Relaxed structures from a DFT study of the hcp Ru(0001) / 7 Si atoms per nm² / hcp Ru(0001) junction

They can include metastable forms and reference structures, such as a clean host or a free molecule. Learned potentials proposed many of the starting structures, and made any amorphous part.

The stack (Ru86Si4), relaxed in r2SCAN under constraints:
90
Lattice="8.1127 0 0 -4.0563 7.0258 0 0 0 35" pbc="T T F"
Ru 0 1.561 6.5
Ru 2.704 1.561 6.5
Ru 5.408 1.561 6.5
Ru -1.352 3.903 6.5
Ru 1.352 3.903 6.5
Ru 4.056 3.903 6.5
Ru -2.704 6.245 6.5
Ru 0 6.245 6.5
Ru 2.704 6.245 6.5
Ru 0 0 8.631
Ru 2.704 0 8.631
Ru 5.408 0 8.631
Ru -1.352 2.342 8.631
Ru 1.352 2.342 8.631
Ru 4.056 2.342 8.631
Ru -2.704 4.684 8.631
Ru 0 4.684 8.631
Ru 2.704 4.684 8.631
Ru 0.002 1.555 10.732
Ru -1.36 3.907 10.736
Ru 1.358 3.903 10.732
Ru 2.706 1.56 10.784
Ru 5.406 1.559 10.751
Ru 4.054 3.906 10.759
Ru -2.708 6.243 10.759
Ru 0 6.248 10.751
Ru 2.709 6.241 10.766
Ru 2.695 0.002 12.896
Ru 1.356 2.339 12.869
Ru 4.051 2.349 12.896
Ru 6.76 2.34 12.858
Ru 0 4.685 12.857
Ru 2.709 4.691 12.899
Ru 5.395 4.692 12.918
Ru 1.361 7.02 12.876
Ru 4.053 7.018 12.898
Si 2.693 1.564 14.935
Ru 5.432 1.545 14.987
Ru -0.042 1.564 14.977
Ru -1.345 3.898 14.974
Ru 1.327 3.936 14.977
Ru 0.024 6.23 14.986
Ru 4.054 3.961 15.081
Ru -2.76 6.213 15.082
Ru 2.734 6.226 15.082
Ru 2.744 0.033 17.103
Ru 5.364 0.027 17.126
Ru 1.384 2.325 17.098
Ru 4.05 2.294 17.105
Ru 6.731 2.337 17.121
Ru -0.011 4.713 17.121
Si -0.022 0.213 17.161
Si -2.523 4.582 17.151
Si 2.509 4.598 17.161
Ru 2.695 1.565 19.232
Ru 4.046 3.932 19.181
Ru -2.736 6.237 19.18
Ru 2.712 6.239 19.182
Ru -0.004 1.589 19.267
Ru 5.398 1.571 19.255
Ru -1.347 3.899 19.281
Ru 1.324 3.891 19.266
Ru -0.016 6.249 19.254
Ru 2.699 4.692 21.342
Ru 4.046 7.025 21.342
Ru 2.687 0.004 21.363
Ru 5.4 0.004 21.357
Ru 1.349 2.344 21.394
Ru 6.747 2.344 21.4
Ru 4.044 2.354 21.363
Ru -0.009 4.694 21.399
Ru 5.388 4.695 21.354
Ru -0.011 1.566 23.485
Ru 2.693 1.566 23.485
Ru 5.398 1.566 23.485
Ru -1.363 3.908 23.485
Ru 1.341 3.908 23.485
Ru 4.045 3.908 23.485
Ru -2.715 6.25 23.485
Ru -0.011 6.25 23.485
Ru 2.693 6.25 23.485
Ru 2.693 0.005 25.616
Ru 5.398 0.005 25.616
Ru 8.102 0.005 25.616
Ru 1.341 2.347 25.616
Ru 4.045 2.347 25.616
Ru 6.75 2.347 25.616
Ru -0.011 4.689 25.616
Ru 2.693 4.689 25.616
Ru 5.398 4.689 25.616

The stack (Ru95Si4), relaxed in r2SCAN under constraints:
99
Lattice="8.1127 0 0 -4.0563 7.0258 0 0 0 35" pbc="T T F"
Ru 0 1.561 6.5
Ru 2.704 1.561 6.5
Ru 5.408 1.561 6.5
Ru -1.352 3.903 6.5
Ru 1.352 3.903 6.5
Ru 4.056 3.903 6.5
Ru -2.704 6.245 6.5
Ru 0 6.245 6.5
Ru 2.704 6.245 6.5
Ru 0 0 8.631
Ru 2.704 0 8.631
Ru 5.408 0 8.631
Ru -1.352 2.342 8.631
Ru 1.352 2.342 8.631
Ru 4.056 2.342 8.631
Ru -2.704 4.684 8.631
Ru 0 4.684 8.631
Ru 2.704 4.684 8.631
Ru -1.352 3.9 10.735
Ru -2.712 6.25 10.744
Ru 0.008 6.25 10.744
Ru 0 1.555 10.753
Ru 2.704 1.563 10.766
Ru 5.408 1.555 10.753
Ru 1.36 3.902 10.756
Ru 4.048 3.902 10.756
Ru 2.704 6.245 10.774
Ru 0.006 4.689 12.85
Ru 5.402 4.689 12.85
Ru 2.704 0.002 12.873
Ru -1.352 2.342 12.883
Ru 1.346 2.338 12.887
Ru 4.062 2.338 12.887
Ru 2.704 4.7 12.928
Ru 1.371 7.022 12.916
Ru 4.037 7.022 12.916
Ru -0.035 1.564 15.021
Ru 2.704 1.555 14.989
Ru 5.443 1.564 15.021
Ru -1.352 3.925 14.956
Ru 1.347 3.904 14.993
Ru 4.061 3.904 14.993
Ru -2.699 6.237 14.973
Ru -0.006 6.237 14.973
Ru 2.704 6.257 15.311
Si 0.229 0.032 17.121
Ru 2.704 0.017 17.122
Si 5.179 0.032 17.122
Ru 1.363 2.298 17.122
Ru 4.045 2.298 17.122
Si -1.352 2.592 17.122
Si 2.704 4.417 17.122
Ru -2.701 4.677 17.122
Ru -0.004 4.677 17.122
Ru 2.705 6.256 18.931
Ru -0.035 1.564 19.222
Ru 5.444 1.564 19.222
Ru 2.704 1.555 19.254
Ru -1.352 3.925 19.287
Ru 1.348 3.904 19.25
Ru 4.061 3.904 19.251
Ru -2.698 6.237 19.271
Ru -0.005 6.237 19.271
Ru 2.704 4.699 21.316
Ru 1.371 7.022 21.327
Ru 4.037 7.022 21.327
Ru 2.704 0.002 21.37
Ru -1.352 2.342 21.36
Ru 1.346 2.338 21.356
Ru 4.063 2.338 21.356
Ru 0.006 4.689 21.394
Ru 5.403 4.689 21.394
Ru 0 1.555 23.49
Ru 2.704 1.563 23.477
Ru 5.408 1.555 23.49
Ru -1.352 3.9 23.508
Ru 1.36 3.902 23.487
Ru 4.048 3.902 23.487
Ru -2.712 6.25 23.499
Ru 0.008 6.25 23.499
Ru 2.704 6.245 23.469
Ru 0 0 25.612
Ru 2.704 0 25.612
Ru 5.408 0 25.612
Ru -1.352 2.342 25.612
Ru 1.352 2.342 25.612
Ru 4.056 2.342 25.612
Ru -2.704 4.684 25.612
Ru 0 4.684 25.612
Ru 2.704 4.684 25.612
Ru 0 1.561 27.743
Ru 2.704 1.561 27.743
Ru 5.408 1.561 27.743
Ru -1.352 3.903 27.743
Ru 1.352 3.903 27.743
Ru 4.056 3.903 27.743
Ru -2.704 6.245 27.743
Ru 0 6.245 27.743
Ru 2.704 6.245 27.743

The stack (Ru86Si4), relaxed in r2SCAN under constraints:
90
Lattice="8.1127 0 0 -4.0563 7.0258 0 0 0 35" pbc="T T F"
Ru 0 1.561 6.5
Ru 2.704 1.561 6.5
Ru 5.408 1.561 6.5
Ru -1.352 3.903 6.5
Ru 1.352 3.903 6.5
Ru 4.056 3.903 6.5
Ru -2.704 6.245 6.5
Ru 0 6.245 6.5
Ru 2.704 6.245 6.5
Ru 0 0 8.631
Ru 2.704 0 8.631
Ru 5.408 0 8.631
Ru -1.352 2.342 8.631
Ru 1.352 2.342 8.631
Ru 4.056 2.342 8.631
Ru -2.704 4.684 8.631
Ru 0 4.684 8.631
Ru 2.704 4.684 8.631
Ru -0.007 1.563 10.733
Ru 1.354 3.912 10.745
Ru -2.705 6.237 10.733
Ru 0.009 6.241 10.746
Ru 2.708 1.563 10.761
Ru 5.412 1.562 10.756
Ru -1.355 3.901 10.767
Ru 4.058 3.904 10.755
Ru 2.705 6.245 10.765
Ru 0.005 0.003 12.866
Ru 5.411 0.014 12.899
Ru 1.352 2.347 12.855
Ru 4.049 2.338 12.879
Ru 6.748 2.347 12.914
Ru -0.002 4.684 12.891
Ru 2.716 4.679 12.898
Ru 5.407 4.672 12.913
Ru -1.349 7.024 12.856
Si 2.635 1.52 14.916
Ru -0.007 1.544 14.99
Ru 1.351 3.949 14.999
Ru -2.722 6.247 14.992
Ru 0.04 6.22 15
Ru 2.725 6.255 14.996
Ru 5.396 1.584 15.072
Ru -1.375 3.89 15.087
Ru 4.069 3.878 15.073
Ru 0.014 0.011 17.135
Ru 2.792 0.071 17.096
Ru 1.453 2.383 17.096
Ru 0.061 4.722 17.139
Ru 2.702 4.74 17.131
Ru 1.399 6.998 17.133
Si -1.117 2.269 17.154
Si 3.972 2.296 17.201
Si -2.652 4.927 17.154
Ru 5.469 1.614 19.205
Ru -1.322 3.919 19.208
Ru 4.134 3.926 19.202
Ru 0.075 1.579 19.287
Ru 2.748 1.586 19.287
Ru 1.403 3.923 19.262
Ru -2.651 6.299 19.286
Ru 0.042 6.278 19.263
Ru 2.751 6.27 19.273
Ru 0.049 0.029 21.403
Ru 2.763 0.029 21.414
Ru 5.457 0.034 21.383
Ru -1.304 2.375 21.372
Ru 1.407 2.378 21.414
Ru 4.117 2.377 21.371
Ru -2.651 4.708 21.371
Ru 0.048 4.711 21.383
Ru 2.757 4.71 21.383
Ru 0.053 1.591 23.502
Ru 2.757 1.591 23.502
Ru 5.462 1.591 23.502
Ru -1.299 3.933 23.502
Ru 1.405 3.933 23.502
Ru 4.109 3.933 23.502
Ru -2.651 6.275 23.502
Ru 0.053 6.275 23.502
Ru 2.757 6.275 23.502
Ru 0.053 0.03 25.633
Ru 2.757 0.03 25.633
Ru 5.462 0.03 25.633
Ru -1.299 2.372 25.633
Ru 1.405 2.372 25.633
Ru 4.109 2.372 25.633
Ru -2.651 4.714 25.633
Ru 0.053 4.714 25.633
Ru 2.757 4.714 25.633

The stack (Ru86Si4), relaxed in r2SCAN under constraints:
90
Lattice="8.1127 0 0 -4.0563 7.0258 0 0 0 35" pbc="T T F"
Ru 0 1.561 6.5
Ru 2.704 1.561 6.5
Ru 5.408 1.561 6.5
Ru -1.352 3.903 6.5
Ru 1.352 3.903 6.5
Ru 4.056 3.903 6.5
Ru -2.704 6.245 6.5
Ru 0 6.245 6.5
Ru 2.704 6.245 6.5
Ru 0 0 8.631
Ru 2.704 0 8.631
Ru 5.408 0 8.631
Ru -1.352 2.342 8.631
Ru 1.352 2.342 8.631
Ru 4.056 2.342 8.631
Ru -2.704 4.684 8.631
Ru 0 4.684 8.631
Ru 2.704 4.684 8.631
Ru 0 1.56 10.742
Ru 2.704 1.568 10.724
Ru 5.408 1.56 10.742
Ru -1.352 3.903 10.743
Ru -2.712 6.24 10.724
Ru 0.007 6.24 10.724
Ru 1.373 3.914 10.771
Ru 4.035 3.914 10.771
Ru 2.704 6.22 10.771
Ru 0.011 0.005 12.852
Ru 2.704 0 12.877
Ru 5.398 0.005 12.852
Ru -1.352 2.341 12.868
Ru 1.353 2.33 12.851
Ru 4.055 2.33 12.851
Ru -2.695 4.69 12.851
Ru -0.01 4.69 12.851
Ru 2.704 4.684 13.375
Ru 2.704 1.501 15.02
Ru -0.029 1.575 15.014
Ru 5.437 1.575 15.014
Si 1.113 3.762 14.971
Si 4.295 3.762 14.971
Ru -1.352 3.868 15.014
Ru -2.655 6.272 15.019
Ru -0.049 6.272 15.019
Si 2.704 6.52 14.972
Ru 1.369 2.367 17.136
Ru 4.039 2.367 17.136
Ru 0.029 4.686 17.136
Ru 5.379 4.686 17.136
Ru 1.365 6.999 17.136
Ru 4.044 6.999 17.136
Ru 2.704 0 17.167
Ru -1.352 2.341 17.166
Si 2.704 4.685 17.457
Ru 0.001 1.559 19.297
Ru 2.704 1.564 19.277
Ru 5.407 1.559 19.297
Ru -1.352 3.905 19.296
Ru 1.336 3.893 19.346
Ru 4.072 3.893 19.346
Ru -2.708 6.242 19.276
Ru 0.003 6.242 19.276
Ru 2.704 6.263 19.347
Ru 2.704 0.001 21.446
Ru -1.352 2.343 21.402
Ru 2.704 4.684 21.438
Ru 0.011 0.004 21.454
Ru 5.397 0.004 21.454
Ru 1.355 2.331 21.455
Ru 4.053 2.331 21.455
Ru -2.695 4.692 21.453
Ru -0.009 4.692 21.453
Ru 0 1.562 23.564
Ru 2.704 1.562 23.564
Ru 5.408 1.562 23.564
Ru -1.352 3.904 23.564
Ru 1.352 3.904 23.564
Ru 4.056 3.904 23.564
Ru -2.704 6.245 23.564
Ru 0 6.245 23.564
Ru 2.704 6.245 23.564
Ru 0 0 25.695
Ru 2.704 0 25.695
Ru 5.408 0 25.695
Ru -1.352 2.342 25.695
Ru 1.352 2.342 25.695
Ru 4.056 2.342 25.695
Ru -2.704 4.684 25.695
Ru 0 4.684 25.695
Ru 2.704 4.684 25.695

The stack (Ru87Si4), relaxed in r2SCAN under constraints:
91
Lattice="8.1127 0 0 -4.0563 7.0258 0 0 0 35" pbc="T T F"
Ru 0 1.561 6.5
Ru 2.704 1.561 6.5
Ru 5.408 1.561 6.5
Ru -1.352 3.903 6.5
Ru 1.352 3.903 6.5
Ru 4.056 3.903 6.5
Ru -2.704 6.245 6.5
Ru 0 6.245 6.5
Ru 2.704 6.245 6.5
Ru 0 0 8.631
Ru 2.704 0 8.631
Ru 5.408 0 8.631
Ru -1.352 2.342 8.631
Ru 1.352 2.342 8.631
Ru 4.056 2.342 8.631
Ru -2.704 4.684 8.631
Ru 0 4.684 8.631
Ru 2.704 4.684 8.631
Ru -0.007 1.564 10.737
Ru 2.704 1.551 10.725
Ru 5.415 1.564 10.737
Ru -1.352 3.893 10.738
Ru -2.697 6.248 10.724
Ru -0.008 6.248 10.724
Ru 1.355 3.904 10.776
Ru 4.053 3.904 10.777
Ru 2.704 6.241 10.776
Ru 0.038 0.015 12.848
Ru 5.37 0.015 12.848
Ru 1.357 2.302 12.848
Ru 4.051 2.303 12.848
Ru -2.673 4.708 12.85
Ru -0.031 4.708 12.849
Ru -1.352 2.341 12.919
Ru 2.704 4.684 12.925
Ru 2.704 -0.001 12.95
Si 0.977 3.683 14.79
Si 4.43 3.684 14.791
Si 2.704 6.677 14.786
Ru 2.704 1.525 15.126
Ru -0.014 1.566 15.109
Ru 5.421 1.566 15.109
Ru -1.353 3.885 15.109
Ru -2.677 6.26 15.125
Ru -0.028 6.259 15.125
Ru 2.703 4.685 15.805
Ru 2.704 -0.001 17.294
Ru 5.42 0.001 17.284
Ru 8.101 0.001 17.284
Ru 6.76 2.34 17.295
Ru 1.345 2.351 17.284
Ru 4.063 2.351 17.284
Ru 0.004 4.673 17.283
Ru 5.404 4.673 17.282
Si 2.706 4.681 17.972
Ru 0.01 1.553 19.44
Ru 2.704 1.558 19.422
Ru 5.398 1.553 19.44
Ru -1.352 3.914 19.439
Ru -2.704 6.243 19.421
Ru 0 6.243 19.421
Ru 1.282 3.861 19.568
Ru 4.127 3.86 19.568
Ru 2.704 6.322 19.569
Ru 0.025 0.009 21.637
Ru 2.704 -0.001 21.629
Ru 5.383 0.009 21.637
Ru -1.352 2.342 21.587
Ru 1.356 2.315 21.638
Ru 4.052 2.315 21.638
Ru -2.684 4.699 21.637
Ru -0.02 4.699 21.637
Ru 2.704 4.682 21.629
Ru 0 1.56 23.748
Ru 2.704 1.56 23.748
Ru 5.408 1.56 23.748
Ru -1.352 3.902 23.748
Ru 1.352 3.902 23.748
Ru 4.056 3.902 23.748
Ru -2.704 6.244 23.748
Ru 0 6.244 23.748
Ru 2.704 6.244 23.748
Ru -1.352 2.341 25.879
Ru 1.352 2.341 25.879
Ru 4.056 2.341 25.879
Ru -2.704 4.683 25.879
Ru 0 4.683 25.879
Ru 2.704 4.683 25.879
Ru -4.056 7.025 25.879
Ru -1.352 7.025 25.879
Ru 1.352 7.025 25.879

The stack (Ru86Si4), relaxed in r2SCAN under constraints:
90
Lattice="8.1127 0 0 -4.0563 7.0258 0 0 0 35" pbc="T T F"
Ru 0 1.561 6.5
Ru 2.704 1.561 6.5
Ru 5.408 1.561 6.5
Ru -1.352 3.903 6.5
Ru 1.352 3.903 6.5
Ru 4.056 3.903 6.5
Ru -2.704 6.245 6.5
Ru 0 6.245 6.5
Ru 2.704 6.245 6.5
Ru 0 0 8.631
Ru 2.704 0 8.631
Ru 5.408 0 8.631
Ru -1.352 2.342 8.631
Ru 1.352 2.342 8.631
Ru 4.056 2.342 8.631
Ru -2.704 4.684 8.631
Ru 0 4.684 8.631
Ru 2.704 4.684 8.631
Ru 4.057 3.896 10.723
Ru -2.699 6.246 10.718
Ru 2.7 6.246 10.718
Ru 0 1.576 10.767
Ru 2.702 1.566 10.755
Ru 5.412 1.566 10.755
Ru -1.346 3.901 10.774
Ru 1.347 3.901 10.774
Ru 0 6.239 10.759
Ru 4.057 7.019 12.835
Ru 2.704 0.007 12.86
Ru 5.411 0.007 12.86
Ru 4.057 2.347 12.876
Ru -1.329 2.361 12.946
Ru 1.33 2.361 12.947
Ru 0.001 4.663 12.933
Ru 2.725 4.69 12.857
Ru 5.389 4.691 12.857
Si 0.002 1.363 14.962
Ru 2.763 1.532 15.009
Ru 5.353 1.533 15.009
Ru 4.058 3.856 15.018
Si -1.526 4.021 14.98
Si 1.53 4.021 14.98
Ru -2.682 6.267 14.975
Ru 0.002 6.278 14.985
Ru 2.686 6.268 14.975
Ru -1.301 2.343 17.049
Ru 1.309 2.343 17.049
Ru 0.004 4.684 17.117
Ru -1.379 6.977 17.149
Ru 1.385 6.978 17.149
Ru 4.06 6.995 17.134
Si 4.06 2.342 17.196
Ru -2.708 4.762 17.157
Ru 2.715 4.763 17.157
Ru 2.702 3.114 19.248
Ru 5.419 3.114 19.248
Ru 1.362 0.818 19.264
Ru 4.06 0.801 19.28
Ru 6.759 0.818 19.264
Ru 0.004 3.129 19.273
Ru -1.328 5.463 19.281
Ru 1.336 5.463 19.281
Ru 4.06 5.476 19.255
Ru 0.004 0.013 21.366
Ru 2.705 0.014 21.391
Ru 5.417 0.014 21.391
Ru -1.345 2.356 21.4
Ru 1.354 2.356 21.4
Ru 4.061 2.361 21.371
Ru -2.704 4.697 21.388
Ru 0.005 4.686 21.409
Ru 2.713 4.697 21.388
Ru 1.357 0.795 23.513
Ru 4.061 0.795 23.513
Ru 6.766 0.795 23.513
Ru 0.005 3.137 23.513
Ru 2.709 3.137 23.513
Ru 5.413 3.137 23.513
Ru -1.347 5.479 23.513
Ru 1.357 5.479 23.513
Ru 4.061 5.479 23.513
Ru 0.005 0.015 25.644
Ru 2.709 0.015 25.644
Ru 5.413 0.015 25.644
Ru -1.347 2.357 25.644
Ru 1.357 2.357 25.644
Ru 4.061 2.357 25.644
Ru -2.699 4.699 25.644
Ru 0.005 4.699 25.644
Ru 2.709 4.699 25.644

The stack (Ru86Si4), relaxed in r2SCAN under constraints:
90
Lattice="8.1127 0 0 -4.0563 7.0258 0 0 0 35" pbc="T T F"
Ru 0 1.561 6.5
Ru 2.704 1.561 6.5
Ru 5.408 1.561 6.5
Ru -1.352 3.903 6.5
Ru 1.352 3.903 6.5
Ru 4.056 3.903 6.5
Ru -2.704 6.245 6.5
Ru 0 6.245 6.5
Ru 2.704 6.245 6.5
Ru 0 0 8.631
Ru 2.704 0 8.631
Ru 5.408 0 8.631
Ru -1.352 2.342 8.631
Ru 1.352 2.342 8.631
Ru 4.056 2.342 8.631
Ru -2.704 4.684 8.631
Ru 0 4.684 8.631
Ru 2.704 4.684 8.631
Ru -1.366 3.902 10.742
Ru 4.058 3.91 10.737
Ru -0.003 6.249 10.745
Ru 0 1.547 10.752
Ru 2.709 1.556 10.769
Ru 5.408 1.555 10.759
Ru 1.355 3.897 10.753
Ru 2.713 6.248 10.775
Ru -2.701 6.252 10.75
Ru -0.014 4.667 12.831
Ru 2.68 0.001 12.906
Ru 1.359 2.326 12.867
Ru 6.755 2.344 12.871
Ru 4.046 2.363 12.872
Ru -2.718 4.722 12.868
Ru 2.711 4.676 12.859
Ru -4.013 7.013 12.91
Ru 1.347 7.012 12.873
Si 2.746 1.645 14.94
Ru -0.117 1.586 15.02
Ru 5.446 1.557 14.991
Ru -1.391 3.886 14.985
Ru 1.298 3.936 14.987
Ru 4.093 3.984 15.028
Ru 0.087 6.172 14.951
Ru 2.69 6.248 15.029
Ru -2.573 6.424 15.503
Ru 3.925 0.764 17.058
Ru 2.576 3.062 17.135
Ru 6.594 0.767 17.174
Ru 5.307 3.018 17.156
Ru -0.066 3.111 17.172
Si -1.216 5.301 17.189
Si 3.79 5.302 17.174
Ru 1.287 5.387 17.163
Si 1.194 0.988 17.272
Ru -2.833 6.182 19.093
Ru -0.134 1.515 19.305
Ru 2.594 1.499 19.288
Ru 5.264 1.5 19.261
Ru 1.252 3.847 19.28
Ru 3.946 3.844 19.291
Ru -1.469 3.851 19.269
Ru -0.122 6.207 19.269
Ru 2.592 6.199 19.295
Ru 1.234 0.713 21.376
Ru 3.934 0.722 21.419
Ru 6.638 0.73 21.424
Ru -0.117 3.078 21.413
Ru 2.584 3.068 21.413
Ru 5.292 3.069 21.411
Ru -1.478 5.419 21.368
Ru 1.231 5.412 21.408
Ru 3.954 5.417 21.371
Ru -0.118 1.509 23.517
Ru 2.587 1.509 23.517
Ru 5.291 1.509 23.517
Ru -1.47 3.851 23.517
Ru 1.234 3.851 23.517
Ru 3.939 3.851 23.517
Ru -2.822 6.193 23.517
Ru -0.118 6.193 23.517
Ru 2.587 6.193 23.517
Ru 1.234 0.728 25.648
Ru 3.939 0.728 25.648
Ru 6.643 0.728 25.648
Ru -0.118 3.07 25.648
Ru 2.587 3.07 25.648
Ru 5.291 3.07 25.648
Ru -1.47 5.412 25.648
Ru 1.234 5.412 25.648
Ru 3.939 5.412 25.648

The stack (Ru86Si4), relaxed in r2SCAN under constraints:
90
Lattice="8.1127 0 0 -4.0563 7.0258 0 0 0 35" pbc="T T F"
Ru 0 1.561 6.5
Ru 2.704 1.561 6.5
Ru 5.408 1.561 6.5
Ru -1.352 3.903 6.5
Ru 1.352 3.903 6.5
Ru 4.056 3.903 6.5
Ru -2.704 6.245 6.5
Ru 0 6.245 6.5
Ru 2.704 6.245 6.5
Ru 0 0 8.631
Ru 2.704 0 8.631
Ru 5.408 0 8.631
Ru -1.352 2.342 8.631
Ru 1.352 2.342 8.631
Ru 4.056 2.342 8.631
Ru -2.704 4.684 8.631
Ru 0 4.684 8.631
Ru 2.704 4.684 8.631
Ru 2.703 1.562 10.734
Ru 5.416 1.566 10.742
Ru -0.001 6.236 10.743
Ru -0.004 1.565 10.752
Ru -1.351 3.902 10.771
Ru 1.346 3.903 10.752
Ru 4.059 3.908 10.755
Ru -2.708 6.239 10.756
Ru 2.707 6.243 10.763
Ru -0.003 0.008 12.882
Ru 5.41 0 12.868
Ru 1.356 2.34 12.892
Ru 4.06 2.345 12.853
Ru -1.348 2.36 12.922
Ru -2.695 4.68 12.928
Ru -0.013 4.673 12.919
Ru 2.696 4.685 12.88
Ru -1.352 7.022 12.853
Ru 2.725 1.548 14.974
Ru 0.021 1.588 15.02
Ru 5.401 1.562 14.978
Ru 1.337 3.871 15.022
Ru 4.053 3.902 14.995
Ru -2.705 6.248 14.995
Ru -0.005 6.249 14.978
Ru 2.698 6.247 14.993
Ru -1.34 3.893 15.228
Ru 8.068 0.02 17.116
Si 6.684 2.123 17.109
Si 1.577 2.214 17.133
Ru 4.066 2.357 17.117
Ru 2.667 4.715 17.116
Si 5.159 4.83 17.11
Si 0.151 4.862 17.109
Ru -1.36 7.012 17.118
Ru 1.363 7.021 17.11
Ru -1.379 3.919 18.79
Ru 2.727 1.549 19.295
Ru 5.365 1.547 19.293
Ru -0.003 1.564 19.259
Ru 1.348 3.904 19.258
Ru 4 3.908 19.287
Ru -2.737 6.293 19.286
Ru -0.007 6.289 19.293
Ru 2.69 6.253 19.277
Ru 1.326 0.786 21.399
Ru 4.054 0.78 21.4
Ru 6.761 0.804 21.416
Ru -0.044 3.146 21.388
Ru 2.685 3.141 21.4
Ru 5.417 3.15 21.4
Ru -1.374 5.441 21.398
Ru 1.331 5.45 21.415
Ru 4.048 5.468 21.433
Ru -0.014 1.57 23.507
Ru 2.69 1.57 23.507
Ru 5.394 1.57 23.507
Ru -1.367 3.912 23.507
Ru 1.338 3.912 23.507
Ru 4.042 3.912 23.507
Ru -2.719 6.254 23.507
Ru -0.014 6.254 23.507
Ru 2.69 6.254 23.507
Ru 1.338 0.789 25.638
Ru 4.042 0.789 25.638
Ru 6.746 0.789 25.638
Ru -0.014 3.131 25.638
Ru 2.69 3.131 25.638
Ru 5.394 3.131 25.638
Ru -1.367 5.473 25.638
Ru 1.338 5.473 25.638
Ru 4.042 5.473 25.638

The stack (Ru95Si4), relaxed in r2SCAN under constraints:
99
Lattice="8.1127 0 0 -4.0563 7.0258 0 0 0 35" pbc="T T F"
Ru 0 1.561 6.5
Ru 2.704 1.561 6.5
Ru 5.408 1.561 6.5
Ru -1.352 3.903 6.5
Ru 1.352 3.903 6.5
Ru 4.056 3.903 6.5
Ru -2.704 6.245 6.5
Ru 0 6.245 6.5
Ru 2.704 6.245 6.5
Ru 0 0 8.631
Ru 2.704 0 8.631
Ru 5.408 0 8.631
Ru -1.352 2.342 8.631
Ru 1.352 2.342 8.631
Ru 4.056 2.342 8.631
Ru -2.704 4.684 8.631
Ru 0 4.684 8.631
Ru 2.704 4.684 8.631
Ru 0.007 1.56 10.754
Ru 2.7 1.562 10.757
Ru 5.407 1.56 10.77
Ru -1.348 3.908 10.754
Ru 1.355 3.903 10.758
Ru 4.047 3.909 10.751
Ru -2.705 6.243 10.765
Ru 0 6.239 10.757
Ru 2.707 6.232 10.751
Ru -1.345 2.343 12.847
Ru 2.717 0.005 12.885
Ru 1.345 2.37 12.886
Ru 4.052 2.361 12.869
Ru 0.024 4.66 12.884
Ru 2.673 4.664 12.897
Ru 5.404 4.67 12.885
Ru 1.369 7.008 12.867
Ru 4.043 7.025 12.885
Ru -0.018 1.516 14.988
Ru 2.716 1.52 14.978
Ru 5.411 1.558 15.002
Ru -1.395 3.904 14.987
Ru 4.071 3.907 15.012
Ru 2.719 6.248 15.013
Ru -2.664 6.266 14.977
Ru -0.028 6.266 14.977
Ru 1.348 3.895 15.451
Ru 1.363 0.805 17.162
Ru 4.086 0.792 17.171
Ru 6.734 0.767 17.165
Si -0.228 2.985 17.168
Si 2.87 2.951 17.169
Ru 5.387 3.099 17.165
Ru -1.323 5.455 17.162
Si 4.303 5.603 17.152
Si 1.293 5.687 17.167
Ru 1.384 3.918 19.029
Ru 0.019 1.564 19.285
Ru 2.719 1.563 19.302
Ru 5.421 1.564 19.285
Ru -1.336 3.91 19.285
Ru 4.06 3.942 19.259
Ru 0.012 6.248 19.302
Ru 2.745 6.222 19.26
Ru -2.663 6.264 19.307
Ru 1.373 0.789 21.427
Ru 4.078 0.783 21.409
Ru 6.778 0.776 21.395
Ru 0.03 3.13 21.351
Ru 2.712 3.138 21.361
Ru 5.421 3.126 21.397
Ru 1.377 5.45 21.358
Ru -1.327 5.465 21.426
Ru 4.08 5.47 21.388
Ru 0.017 1.57 23.524
Ru 2.725 1.573 23.536
Ru 5.432 1.566 23.515
Ru -1.328 3.901 23.524
Ru 1.374 3.908 23.507
Ru 4.072 3.906 23.527
Ru -2.685 6.247 23.544
Ru 0.029 6.243 23.537
Ru 2.722 6.245 23.527
Ru 1.374 0.782 25.648
Ru 4.078 0.782 25.648
Ru 6.783 0.782 25.648
Ru 0.022 3.124 25.648
Ru 2.726 3.124 25.648
Ru 5.43 3.124 25.648
Ru -1.33 5.466 25.648
Ru 1.374 5.466 25.648
Ru 4.078 5.466 25.648
Ru 0.022 1.563 27.779
Ru 2.726 1.563 27.779
Ru 5.43 1.563 27.779
Ru -1.33 3.905 27.779
Ru 1.374 3.905 27.779
Ru 4.078 3.905 27.779
Ru -2.682 6.247 27.779
Ru 0.022 6.247 27.779
Ru 2.726 6.247 27.779
